Relaxed structures from a DFT study of interstitial H in amorphous In-Ga-Zn oxide (In:Ga:Zn = 1:4:1)

They can include metastable forms and reference structures, such as a clean host or a free molecule. Learned potentials proposed many of the starting structures, and made any amorphous part.

A periodic cell (Ga48HIn12O102Zn12, charge +1), relaxed in HSE06:
175
Lattice="12.9088 0 0 0 12.9088 0 0 0 12.9088" pbc="T T T"
O 8.137 1.429 0.226
In 1.28 0.146 0.264
O 10.826 9.329 0.345
O 4.76 10.835 0.449
Ga 7.314 4.071 0.58
O 6.817 5.907 0.628
O 12.528 1.283 0.717
Ga 6.151 9.709 0.823
Zn 10.951 0.151 1.043
O 0.188 3.698 0.97
O 7.718 10.741 1.019
O 12.802 11.501 1.139
Ga 4.507 12.557 1.058
Ga 0.915 5.371 1.154
O 10.214 2.089 1.258
Ga 8.89 6.55 1.291
O 4.234 6.722 1.444
O 3.889 2.914 1.547
In 11.895 7.9 1.476
O 2.733 12.408 1.503
O 8.915 4.732 1.646
O 2.363 9.666 1.946
Ga 11.848 2.669 2
O 7.011 2.89 1.99
Ga 8.575 1.788 2.12
O 0.655 6.899 2.115
Ga 6.005 6.96 2.142
O 7.734 7.673 2.196
O 10.297 7.065 2.417
O 5.444 8.869 2.358
Ga 0.795 10.569 2.493
O 4.951 0.34 2.7
Ga 8.328 11.199 2.733
O 9.319 12.823 2.7
Ga 2.624 3.134 2.858
O 1.804 4.753 2.858
Ga 3.674 9.017 3.028
In 5.403 2.402 3.104
Zn 3.544 5.8 3.068
O 12.683 9.156 3.066
O 11.438 4.073 3.15
H 10.414 10.017 3.198
Ga 9.613 4.346 3.324
O 1.846 1.602 3.434
O 9.472 9.899 3.367
O 11.878 1.258 3.479
Zn 2.91 12.836 3.491
O 5.484 6.062 3.65
O 9.037 2.597 3.764
O 2.85 7.523 3.805
Ga 0.84 7.763 3.838
O 6.994 11.141 3.946
O 1.335 11.621 3.869
In 9.026 7.801 3.961
O 4.003 3.643 4.095
Ga 10.581 0.124 4.185
Zn 0.066 4.728 4.175
Zn 5.786 12.542 4.348
O 4.246 10.101 4.398
O 8.928 5.651 4.464
Zn 6.146 9.466 4.46
Ga 0.42 1.56 4.595
O 11.423 11.452 4.641
O 6.366 1.456 4.76
O 12.697 6.505 4.754
O 7.217 7.977 5.052
O 0.443 3.213 5.349
O 4.004 12.747 5.296
Ga 6.006 6.567 5.354
O 10.479 8.405 5.455
O 1.352 8.52 5.516
Ga 0.427 11.432 5.454
In 8.158 1.896 5.608
O 9.72 0.539 5.734
Ga 2.923 7.504 5.805
Ga 3.903 4.318 5.868
Ga 10.769 10.169 5.883
Ga 3.623 11.01 5.895
O 0.425 0.34 5.995
O 4.742 7.739 6.037
O 2.643 5.674 6.13
Ga 11.647 7.123 6.091
O 5.584 4.961 6.258
Ga 8.88 5.35 6.27
O 8.208 3.675 6.539
Zn 4.347 1.289 6.618
O 1.948 10.947 6.565
O 3.073 2.899 6.687
O 10.571 5.772 6.742
O 12.434 10.32 6.698
Ga 1.316 3.367 6.971
O 9.502 10.858 7.012
O 4.832 10.442 7.144
Ga 1.065 9.386 7.29
O 7.61 6.069 7.425
O 5.75 2.443 7.542
Ga 9.873 12.636 7.498
Ga 6.677 4.103 7.66
O 0.347 4.712 7.748
O 12.444 7.625 7.73
O 2.45 8.077 7.697
Zn 5.274 8.595 7.671
Ga 0.329 0.403 7.843
O 8.573 1.013 8.04
Zn 11.347 4.766 8.14
In 1.487 6.306 8.14
O 11.513 0.068 8.313
O 0.819 2.14 8.286
O 4.426 0.278 8.405
O 10.958 2.973 8.63
Ga 5.029 11.48 8.665
O 9.457 8.12 8.758
O 6.934 8.704 8.845
In 8.554 10.083 8.832
O 6.875 11.509 8.802
Ga 7.899 7.093 8.907
Ga 9.269 2.417 9.053
O 8.1 3.768 9.133
Ga 11.162 7.533 9.085
Ga 5.164 1.839 9.181
O 1.258 9.789 9.213
O 1.473 12.719 9.154
O 5.734 4.505 9.296
O 2.859 5.197 9.282
O 4.665 7.581 9.307
O 9.406 11.899 9.451
Ga 12.493 2.703 9.573
Ga 7.773 12.886 9.633
Ga 4.513 5.778 9.685
O 10.965 5.826 9.728
In 2.903 8.648 9.793
O 4.347 10.3 9.937
Zn 2.222 1.296 10.16
O 6.671 1.432 10.199
O 1.244 7.093 10.243
Ga 1.061 11.291 10.197
O 3.82 2.342 10.314
O 7.433 6.227 10.504
Zn 5.785 9.149 10.45
In 10.989 12.816 10.488
Ga 7.122 4.215 10.617
O 9.489 1.467 10.664
O 11.464 8.374 10.701
O 12.497 1.336 10.818
O 0.393 3.84 10.755
Zn 1.705 5.165 10.835
O 12.291 11.271 10.949
O 8.763 9.739 11.174
O 4.788 6.012 11.542
Ga 0.143 7.768 11.519
O 7.406 12.26 11.462
In 10.728 5.343 11.714
O 2.026 11.647 11.748
Ga 9.96 8.546 11.807
O 3.231 8.361 11.899
Ga 6.733 1.008 12.031
O 11.111 3.389 12.035
O 8.537 4.053 11.977
Ga 6.45 6.764 11.954
O 1.936 1.869 12.146
O 6.08 3.446 12.103
Ga 0.043 2.683 12.242
Ga 9.538 2.453 12.278
O 6.28 8.571 12.255
Ga 8.622 11.217 12.294
In 4.023 2.654 12.385
O 9.46 6.891 12.451
O 10.299 11.975 12.531
O 0.581 9.196 12.59
Ga 12.098 10.519 12.609
O 5.047 0.818 12.69
O 2.193 5.471 12.707
O 12.338 6.449 12.675
Ga 3.53 6.726 12.701
In 2.757 10.089 12.873

A periodic cell (Ga48HIn12O102Zn12, charge +1), relaxed in r2SCAN:
175
Lattice="12.9088 0 0 0 12.9088 0 0 0 12.9088" pbc="T T T"
In 2.719 10.061 0.065
O 8.111 1.167 0.168
In 1.214 0.099 0.302
O 10.846 9.264 0.321
O 6.895 6.084 0.442
O 4.89 10.785 0.479
O 12.41 1.253 0.688
Ga 7.107 4.17 0.652
O 0.022 3.736 0.878
Zn 10.789 0.166 1.012
Ga 0.932 5.349 1.113
Ga 6.319 9.639 1.123
Ga 4.492 12.494 1.13
O 10.091 2.129 1.209
Ga 8.86 6.564 1.161
O 7.863 10.682 1.205
O 12.796 11.471 1.195
O 4.289 6.607 1.427
In 11.899 7.887 1.523
O 2.708 12.328 1.523
O 8.708 4.751 1.633
O 3.72 2.642 1.686
O 6.882 2.751 1.867
Ga 11.743 2.701 1.975
O 2.345 9.607 2.039
Ga 8.473 1.718 2.063
O 0.702 6.889 2.092
Ga 6.035 6.959 2.106
O 7.725 7.816 2.053
O 10.247 7.014 2.35
O 5.399 8.808 2.505
Ga 0.757 10.537 2.576
O 9.318 12.823 2.685
O 4.924 0.267 2.769
O 1.693 4.686 2.837
Ga 2.519 3.089 2.974
Ga 8.428 11.12 2.961
In 5.325 2.355 3.127
O 11.315 4.107 3.125
Zn 3.629 5.686 3.064
O 12.688 9.093 3.124
Ga 3.639 8.981 3.157
Ga 9.478 4.347 3.278
O 11.868 1.371 3.456
Zn 2.886 12.782 3.544
O 1.825 1.532 3.561
O 5.636 5.953 3.585
O 8.887 2.586 3.696
O 2.917 7.381 3.812
Ga 0.919 7.714 3.824
O 9.475 9.954 3.837
In 9.03 7.862 3.9
O 1.365 11.562 3.943
O 6.905 11.14 3.975
Ga 10.604 0.177 4.102
O 3.963 3.771 4.071
Zn 12.88 4.702 4.145
O 8.83 5.667 4.403
Zn 5.702 12.49 4.441
O 4.192 10.112 4.486
Zn 6.114 9.459 4.579
O 11.5 11.576 4.582
Ga 0.364 1.57 4.66
O 12.805 6.473 4.776
O 6.19 1.474 4.899
O 7.231 7.968 5.027
Ga 6.071 6.537 5.296
O 0.435 3.243 5.392
O 1.47 8.573 5.442
O 3.947 12.728 5.372
O 10.425 8.267 5.497
Ga 10.599 10.13 5.49
Ga 0.339 11.41 5.481
In 8.102 1.872 5.571
O 9.757 0.619 5.655
Ga 2.959 7.494 5.838
Ga 3.921 4.346 5.889
O 0.389 0.341 6.031
O 4.785 7.723 5.962
Ga 3.486 11.002 5.963
Ga 11.69 7.112 6.053
Ga 8.941 5.336 6.194
O 2.647 5.664 6.225
O 5.607 4.963 6.274
O 8.219 3.667 6.462
O 12.323 10.152 6.525
Zn 4.464 1.311 6.607
O 10.68 5.643 6.581
O 3.146 2.879 6.664
O 1.823 10.978 6.691
O 9.53 10.91 6.866
Ga 1.389 3.34 6.984
O 4.683 10.4 7.219
Ga 0.982 9.317 7.26
Ga 9.982 12.639 7.334
O 7.694 6.026 7.388
Ga 6.752 4.121 7.624
Zn 5.352 8.578 7.613
O 5.844 2.454 7.655
O 12.558 7.576 7.688
O 2.448 8.084 7.681
Ga 0.389 0.344 7.875
O 0.431 4.598 7.931
O 8.659 1.034 7.952
Zn 11.384 4.747 8.056
In 1.579 6.263 8.19
O 11.544 0.009 8.3
O 0.979 2.074 8.326
O 4.414 0.318 8.411
O 11.089 2.915 8.503
O 7.048 8.757 8.468
Ga 5.026 11.505 8.639
Ga 7.995 7.233 8.723
O 9.593 8.191 8.687
In 8.57 10.126 8.652
O 6.87 11.599 8.691
Ga 9.418 2.411 8.989
O 8.358 3.857 9.027
Ga 11.262 7.56 9.035
O 4.693 7.499 9.133
O 1.494 12.639 9.201
Ga 5.193 1.819 9.256
O 2.947 5.04 9.306
O 1.29 9.694 9.304
Ga 7.836 0.055 9.427
O 5.919 4.538 9.37
Ga 12.618 2.783 9.5
O 9.365 11.873 9.481
Ga 4.574 5.759 9.623
O 11.001 5.831 9.612
In 3.101 8.692 9.762
O 4.382 10.455 10.05
Zn 2.297 1.214 10.103
O 6.675 1.259 10.291
O 1.405 7.015 10.27
Ga 1.118 11.213 10.265
O 3.844 2.289 10.397
Ga 7.481 4.574 10.417
O 7.586 6.468 10.427
In 10.99 12.792 10.456
O 9.425 1.418 10.591
O 12.445 1.399 10.742
O 11.61 8.328 10.677
O 0.233 3.976 10.83
Zn 1.792 5.075 10.857
O 12.34 11.319 11.016
O 8.83 9.612 11.187
Zn 5.708 10.423 11.38
O 4.88 6.127 11.481
Ga 0.334 7.835 11.486
In 11.169 5.337 11.602
O 7.141 11.791 11.611
Ga 10.062 8.43 11.742
Ga 6.487 7.078 11.796
O 2.098 11.647 11.792
O 10.901 3.369 11.949
O 3.241 8.361 11.931
O 8.068 3.802 11.97
Ga 6.694 0.634 12.057
O 1.811 1.829 12.122
Ga 9.353 2.411 12.22
Ga 12.791 2.623 12.212
H 5.184 4.704 12.201
O 9.671 6.739 12.383
O 6.305 8.786 12.364
Ga 8.652 11.009 12.378
In 3.8 2.521 12.518
O 10.268 11.917 12.512
O 5.435 3.849 12.625
O 0.628 9.254 12.601
O 5.005 0.747 12.721
O 2.319 5.333 12.726
O 12.577 6.473 12.658
Ga 3.56 6.713 12.694
Ga 12.07 10.524 12.651

A periodic cell (Ga48HIn12O102Zn12, charge +1), relaxed in HSE06:
175
Lattice="12.9088 0 0 0 12.9088 0 0 0 12.9088" pbc="T T T"
In 2.719 10.055 0.038
O 8.116 1.185 0.162
In 1.215 0.096 0.29
O 10.894 9.248 0.337
O 6.892 6.077 0.45
O 4.873 10.788 0.482
Ga 7.112 4.167 0.644
O 12.427 1.25 0.692
O 0.039 3.728 0.879
Zn 10.792 0.174 0.986
Ga 0.933 5.348 1.108
Ga 6.3 9.654 1.121
Ga 4.482 12.492 1.134
O 10.107 2.12 1.195
Ga 8.855 6.56 1.177
O 7.85 10.677 1.225
O 12.825 11.46 1.175
O 4.287 6.64 1.413
O 2.7 12.356 1.514
O 8.715 4.75 1.627
In 11.885 7.874 1.558
O 3.726 2.639 1.682
O 6.894 2.758 1.868
Ga 8.487 1.732 2.048
Ga 11.75 2.699 1.969
O 2.369 9.629 2.014
O 0.666 6.863 2.112
Ga 6.028 6.966 2.105
O 7.723 7.792 2.071
O 10.235 7.016 2.371
O 5.404 8.819 2.509
Ga 0.782 10.54 2.559
O 9.308 12.83 2.693
O 4.899 0.261 2.776
O 1.727 4.689 2.823
Ga 2.541 3.089 2.979
Zn 3.609 5.708 3.042
Ga 8.422 11.123 2.972
In 5.332 2.345 3.105
O 11.333 4.114 3.107
Ga 3.639 8.991 3.148
O 12.716 9.097 3.109
Ga 9.504 4.372 3.265
O 11.873 1.378 3.455
Zn 2.883 12.796 3.543
O 1.829 1.55 3.579
O 5.604 5.963 3.576
O 8.925 2.61 3.663
O 2.899 7.403 3.801
Ga 0.911 7.715 3.835
O 9.468 9.95 3.84
In 9.021 7.861 3.915
O 1.364 11.565 3.933
O 6.912 11.147 3.997
Ga 10.606 0.186 4.087
O 3.983 3.74 4.075
Zn 12.885 4.715 4.145
O 8.851 5.66 4.417
Zn 5.713 12.511 4.447
O 4.185 10.113 4.482
Zn 6.115 9.463 4.567
O 11.492 11.59 4.583
Ga 0.362 1.577 4.662
O 6.253 1.479 4.827
O 12.789 6.483 4.784
O 7.219 7.952 5.02
Ga 6.047 6.535 5.283
O 0.427 3.247 5.389
O 3.96 12.734 5.392
In 8.126 1.913 5.497
O 10.426 8.273 5.493
O 1.467 8.562 5.45
Ga 10.606 10.133 5.477
Ga 0.343 11.414 5.47
O 9.763 0.657 5.636
Ga 2.955 7.492 5.835
Ga 3.923 4.339 5.88
O 0.376 0.342 6.031
O 4.776 7.721 5.957
Ga 3.492 11.003 5.959
Ga 11.677 7.111 6.068
Ga 8.938 5.327 6.207
O 2.664 5.666 6.212
O 5.609 4.962 6.267
O 8.207 3.658 6.462
O 12.329 10.157 6.505
O 10.669 5.649 6.607
Zn 4.381 1.302 6.662
O 3.119 2.893 6.666
O 1.825 10.975 6.67
O 9.542 10.937 6.851
Ga 1.365 3.355 6.984
Ga 0.983 9.32 7.247
O 4.68 10.399 7.216
Ga 9.993 12.669 7.289
O 7.71 6.011 7.413
Ga 6.739 4.107 7.624
Zn 5.344 8.574 7.612
O 5.807 2.453 7.664
O 12.538 7.592 7.695
O 2.441 8.081 7.68
Ga 0.366 0.356 7.873
O 0.439 4.64 7.903
O 8.684 1 7.977
Zn 11.4 4.764 8.082
In 1.595 6.272 8.194
O 11.524 0.011 8.299
O 0.936 2.088 8.316
O 4.408 0.3 8.441
O 7.061 8.755 8.433
O 11.077 2.934 8.529
In 8.567 10.133 8.586
Ga 5.033 11.491 8.636
Ga 8.002 7.239 8.726
O 9.591 8.209 8.695
O 6.873 11.591 8.671
Ga 9.415 2.394 8.996
O 8.33 3.817 9.028
Ga 11.257 7.575 9.048
O 4.676 7.508 9.134
O 1.467 12.655 9.2
Ga 5.208 1.794 9.27
O 2.95 5.061 9.317
O 1.309 9.712 9.283
Ga 7.85 0.022 9.426
O 5.922 4.561 9.361
Ga 12.589 2.744 9.525
O 9.342 11.813 9.55
Ga 4.576 5.771 9.627
O 11.002 5.849 9.636
In 3.096 8.702 9.756
O 4.395 10.446 10.043
Zn 2.307 1.198 10.126
O 6.687 1.218 10.29
O 1.385 7.019 10.262
Ga 1.108 11.217 10.255
O 3.866 2.264 10.414
Ga 7.482 4.583 10.403
O 7.589 6.474 10.431
In 10.973 12.761 10.456
O 9.444 1.413 10.598
O 11.603 8.33 10.694
O 12.419 1.376 10.765
O 0.242 3.943 10.824
Zn 1.772 5.082 10.854
O 12.335 11.306 11.011
O 8.803 9.561 11.271
Zn 5.715 10.404 11.38
O 4.891 6.128 11.482
Ga 0.324 7.82 11.492
In 11.156 5.344 11.614
O 7.137 11.773 11.639
Ga 6.496 7.072 11.81
Ga 10.074 8.422 11.779
O 2.091 11.644 11.782
O 3.247 8.367 11.908
O 10.905 3.385 11.959
O 8.063 3.805 11.957
Ga 6.709 0.617 12.061
O 1.825 1.817 12.119
Ga 9.357 2.42 12.206
Ga 12.795 2.619 12.218
H 5.182 4.697 12.207
O 9.679 6.732 12.41
O 6.276 8.77 12.386
Ga 8.652 10.995 12.395
In 3.819 2.494 12.523
O 10.264 11.902 12.518
O 5.429 3.848 12.632
O 0.659 9.252 12.569
Ga 12.103 10.504 12.645
O 5.03 0.744 12.742
O 2.307 5.373 12.72
O 12.569 6.466 12.66
Ga 3.568 6.726 12.679

A periodic cell (Ga48HIn12O102Zn12, charge +1), relaxed in r2SCAN:
175
Lattice="12.9088 0 0 0 12.9088 0 0 0 12.9088" pbc="T T T"
O 10.896 9.339 0.336
In 1.505 0.202 0.431
O 7.814 2.005 0.38
O 6.85 6.04 0.435
Ga 7.205 4.106 0.454
O 4.912 10.936 0.486
O 12.619 1.266 0.776
Ga 6.226 9.704 0.875
Zn 11.072 0.12 1.063
O 0.106 3.691 1.077
Ga 4.925 12.724 1.064
Ga 8.814 6.57 1.162
O 7.84 10.63 1.166
O 0.022 11.524 1.162
O 10.102 1.881 1.314
Ga 1.095 5.208 1.308
O 3.813 2.881 1.357
O 4.267 6.61 1.416
In 11.877 7.791 1.444
O 8.774 4.709 1.477
H 5.158 3.347 1.657
O 3.162 12.736 1.673
O 6.108 3.666 1.915
O 2.433 9.756 1.928
Ga 11.726 2.625 2.013
Ga 6.022 6.922 2.047
Ga 8.078 1.359 2.149
O 0.673 6.796 2.085
O 7.715 7.717 2.126
O 6.324 0.413 2.191
O 10.23 6.981 2.348
O 5.408 8.803 2.308
Ga 0.772 10.457 2.502
O 2.016 4.658 2.844
O 9.162 12.787 2.839
Ga 2.827 3.02 2.864
Zn 3.633 5.719 3.048
Ga 3.673 8.962 3.011
O 12.707 9.025 3.037
Ga 8.297 11.089 2.976
O 11.107 3.923 3.243
Ga 9.307 4.254 3.167
O 11.808 1.287 3.524
O 1.841 1.614 3.503
O 8.21 2.719 3.463
O 5.667 5.926 3.61
Zn 2.753 12.779 3.563
O 2.91 7.425 3.781
Ga 0.868 7.618 3.801
In 9.001 7.857 3.883
O 9.375 9.952 3.88
O 1.249 11.574 3.857
In 6.243 3.573 4.018
O 6.813 11.199 4.033
O 4.102 3.646 4.136
Zn 5.806 12.812 4.052
Ga 10.456 0.187 4.224
O 8.662 5.592 4.324
Zn 12.369 4.6 4.516
O 4.182 9.93 4.473
Ga 0.381 1.556 4.618
Zn 6.113 9.53 4.613
O 11.396 11.598 4.683
O 12.68 6.418 4.754
O 6.129 1.585 5.008
O 7.198 8.022 5.053
O 4.021 12.703 5.072
Ga 6.069 6.593 5.329
O 1.347 8.461 5.444
Ga 0.311 11.416 5.447
O 0.321 3.176 5.457
O 10.371 8.262 5.52
Ga 10.525 10.133 5.527
O 9.589 0.619 5.788
Ga 2.919 7.507 5.798
Ga 3.603 11.011 5.844
Ga 3.806 4.341 5.86
O 0.454 0.331 6.018
O 5.64 4.808 6.016
Ga 8.9 5.284 6.118
Ga 11.642 7.114 6.075
O 4.745 7.612 6.09
O 2.603 5.676 6.201
In 7.783 1.618 6.269
O 8.089 3.648 6.282
Zn 4.457 1.329 6.371
O 10.659 5.529 6.472
O 12.344 10.177 6.545
O 1.921 10.956 6.538
O 3.089 2.868 6.691
Ga 1.316 3.332 7.027
O 9.494 10.87 6.959
O 4.861 10.46 7.094
Ga 1.021 9.394 7.24
O 7.619 6.045 7.293
O 5.956 2.407 7.509
Ga 9.945 12.606 7.489
Ga 6.726 4.169 7.594
O 12.432 7.529 7.721
O 2.404 8.101 7.662
Zn 5.249 8.599 7.672
O 0.318 4.647 7.831
Ga 0.371 0.356 7.867
Zn 11.284 4.735 8.088
In 1.449 6.304 8.143
O 4.517 0.29 8.171
O 8.592 0.965 8.15
O 11.544 0.044 8.345
O 0.856 2.103 8.361
Ga 4.97 11.493 8.623
O 10.925 2.949 8.673
O 9.458 8.1 8.664
Ga 7.872 7.12 8.784
O 6.941 8.742 8.772
In 8.631 10.068 8.761
O 8.126 3.787 9.014
Ga 5.175 1.803 9.085
Ga 11.152 7.532 9.073
Ga 9.263 2.405 9.208
O 5.721 4.54 9.162
O 4.623 7.534 9.197
O 1.266 9.798 9.228
O 6.784 11.372 9.176
O 1.528 12.676 9.171
O 2.797 5.129 9.289
O 9.413 11.891 9.48
Ga 12.494 2.745 9.586
Ga 4.455 5.764 9.621
O 10.884 5.811 9.648
In 2.936 8.641 9.787
O 4.317 10.335 9.929
Ga 7.787 12.793 9.857
Zn 2.166 1.318 10.12
O 6.676 1.391 10.118
O 3.796 2.328 10.157
O 1.248 7.1 10.231
Ga 1.13 11.279 10.275
O 7.398 6.284 10.373
Zn 6.053 9.617 10.438
Ga 7.144 4.321 10.499
O 11.456 8.465 10.621
In 10.994 12.82 10.558
O 12.437 1.39 10.844
O 9.436 1.483 10.823
O 0.285 3.899 10.822
Zn 1.636 5.191 10.852
O 12.348 11.314 10.993
O 8.746 9.822 11.209
O 4.786 6.01 11.47
Ga 0.135 7.838 11.476
In 10.69 5.357 11.665
O 7.526 12.482 11.742
O 8.548 4.14 11.821
Ga 6.403 6.922 11.789
Ga 9.986 8.618 11.792
O 2.118 11.704 11.831
O 6.057 3.438 11.898
O 3.279 8.332 11.912
Ga 6.659 1.305 11.986
O 1.889 1.882 12.081
In 3.914 2.705 12.236
O 11.079 3.435 12.23
O 6.291 8.719 12.166
Ga 0.001 2.68 12.3
Ga 9.502 2.538 12.441
O 9.424 6.958 12.353
O 4.972 0.865 12.487
O 0.674 9.239 12.526
Ga 8.653 11.225 12.459
O 12.253 6.541 12.565
Ga 12.194 10.531 12.645
O 10.345 11.974 12.585
O 2.203 5.394 12.706
Ga 3.532 6.67 12.679
In 2.948 10.116 12.851

A periodic cell (Ga48HIn12O102Zn12, charge +1), relaxed in HSE06:
175
Lattice="12.9088 0 0 0 12.9088 0 0 0 12.9088" pbc="T T T"
O 10.929 9.331 0.339
In 1.509 0.196 0.411
O 7.824 1.986 0.391
O 6.839 6.034 0.447
Ga 7.203 4.104 0.461
O 4.895 10.936 0.492
O 12.649 1.274 0.788
Ga 6.221 9.721 0.868
Zn 11.086 0.151 1.024
O 0.093 3.702 1.086
O 0.052 11.516 1.139
Ga 4.91 12.722 1.07
Ga 8.816 6.564 1.177
O 7.837 10.639 1.166
O 10.13 1.899 1.299
O 3.825 2.868 1.342
Ga 1.104 5.204 1.309
O 4.26 6.712 1.385
O 8.761 4.712 1.491
In 11.87 7.776 1.457
H 5.166 3.336 1.651
O 3.15 12.757 1.668
O 6.107 3.651 1.92
O 2.447 9.77 1.908
Ga 11.725 2.638 2.033
Ga 6.021 6.942 2.035
O 0.645 6.769 2.101
O 7.718 7.704 2.134
O 6.296 0.411 2.208
Ga 8.033 1.345 2.16
O 5.43 8.831 2.321
O 10.224 6.992 2.36
Ga 0.784 10.454 2.486
O 2.089 4.659 2.796
Ga 2.857 3.011 2.859
O 9.142 12.803 2.853
Zn 3.632 5.775 2.996
Ga 3.675 8.967 2.992
O 12.728 9.018 3.017
Ga 8.307 11.09 2.976
Ga 9.28 4.245 3.176
O 11.074 3.912 3.27
O 11.802 1.3 3.539
O 1.84 1.637 3.521
O 8.183 2.714 3.459
O 5.615 5.937 3.572
Zn 2.725 12.79 3.561
O 2.891 7.448 3.767
Ga 0.853 7.605 3.804
O 1.231 11.571 3.845
In 8.996 7.856 3.889
O 9.375 9.945 3.877
In 6.223 3.517 4.018
O 6.832 11.191 4.037
Zn 5.811 12.791 4.076
Ga 10.445 0.201 4.231
O 4.118 3.568 4.163
O 8.655 5.582 4.339
O 4.178 9.926 4.458
Ga 0.377 1.572 4.627
Zn 12.25 4.598 4.623
Zn 6.112 9.518 4.569
O 11.377 11.61 4.693
O 12.655 6.419 4.759
O 6.153 1.558 5.04
O 7.184 7.995 5.03
O 4.014 12.697 5.059
Ga 6.041 6.581 5.282
Ga 0.301 11.422 5.436
O 0.303 3.177 5.482
O 10.359 8.264 5.525
O 1.336 8.431 5.452
Ga 10.518 10.135 5.526
O 9.578 0.622 5.798
Ga 2.914 7.493 5.786
Ga 3.606 11.006 5.827
Ga 3.819 4.328 5.854
O 0.447 0.331 6.017
O 5.665 4.801 5.983
Ga 8.904 5.277 6.127
Ga 11.635 7.126 6.082
O 4.738 7.6 6.073
O 2.626 5.667 6.19
In 7.787 1.623 6.301
O 8.116 3.637 6.319
Zn 4.453 1.324 6.375
O 10.675 5.503 6.451
O 12.349 10.171 6.523
O 1.923 10.947 6.506
O 3.083 2.876 6.702
Ga 1.315 3.341 7.037
O 9.498 10.87 6.966
O 4.858 10.457 7.079
Ga 1.031 9.399 7.217
O 7.655 6.026 7.329
O 5.96 2.423 7.525
Ga 9.943 12.605 7.488
Ga 6.744 4.176 7.61
O 12.412 7.522 7.728
O 2.397 8.096 7.655
Zn 5.251 8.592 7.65
O 0.334 4.672 7.822
Ga 0.355 0.372 7.864
Zn 11.302 4.749 8.102
In 1.457 6.315 8.148
O 4.541 0.284 8.163
O 8.601 0.962 8.165
O 11.534 0.051 8.346
O 0.833 2.115 8.364
Ga 4.992 11.486 8.603
O 10.921 2.967 8.699
O 9.455 8.111 8.682
Ga 7.881 7.117 8.802
O 6.946 8.735 8.768
In 8.626 10.067 8.753
O 8.114 3.766 9.046
Ga 5.191 1.787 9.088
Ga 11.149 7.543 9.082
O 6.803 11.372 9.14
Ga 9.266 2.401 9.227
O 5.735 4.579 9.162
O 4.614 7.555 9.192
O 1.279 9.816 9.203
O 1.509 12.69 9.165
O 2.805 5.158 9.295
O 9.416 11.878 9.484
Ga 12.477 2.724 9.612
Ga 4.461 5.786 9.621
O 10.88 5.824 9.658
In 2.93 8.658 9.765
O 4.323 10.339 9.902
Ga 7.791 12.779 9.851
Zn 2.168 1.326 10.115
O 6.681 1.368 10.125
O 3.817 2.309 10.162
O 1.237 7.108 10.223
Ga 1.124 11.286 10.259
O 7.405 6.289 10.395
Zn 6.02 9.565 10.42
Ga 7.14 4.325 10.515
O 11.457 8.464 10.63
In 10.988 12.805 10.56
O 9.447 1.486 10.838
O 0.315 3.866 10.824
Zn 1.628 5.197 10.847
O 12.417 1.377 10.865
O 12.349 11.31 10.987
O 8.762 9.812 11.232
O 4.786 6.034 11.467
Ga 0.135 7.838 11.476
In 10.692 5.374 11.668
O 7.544 12.469 11.733
O 8.54 4.136 11.845
Ga 6.406 6.919 11.806
Ga 9.999 8.615 11.81
O 2.116 11.699 11.816
O 6.061 3.435 11.904
O 3.278 8.359 11.875
Ga 6.686 1.284 11.989
O 1.901 1.871 12.078
In 3.936 2.66 12.233
O 11.084 3.457 12.206
O 6.286 8.716 12.173
Ga 0.003 2.679 12.313
Ga 9.513 2.553 12.448
O 9.433 6.958 12.375
O 5.002 0.848 12.491
O 0.696 9.241 12.501
Ga 8.665 11.218 12.459
O 12.239 6.559 12.565
Ga 12.218 10.522 12.636
O 10.352 11.97 12.585
O 2.185 5.446 12.703
Ga 3.522 6.703 12.652
In 2.939 10.118 12.834
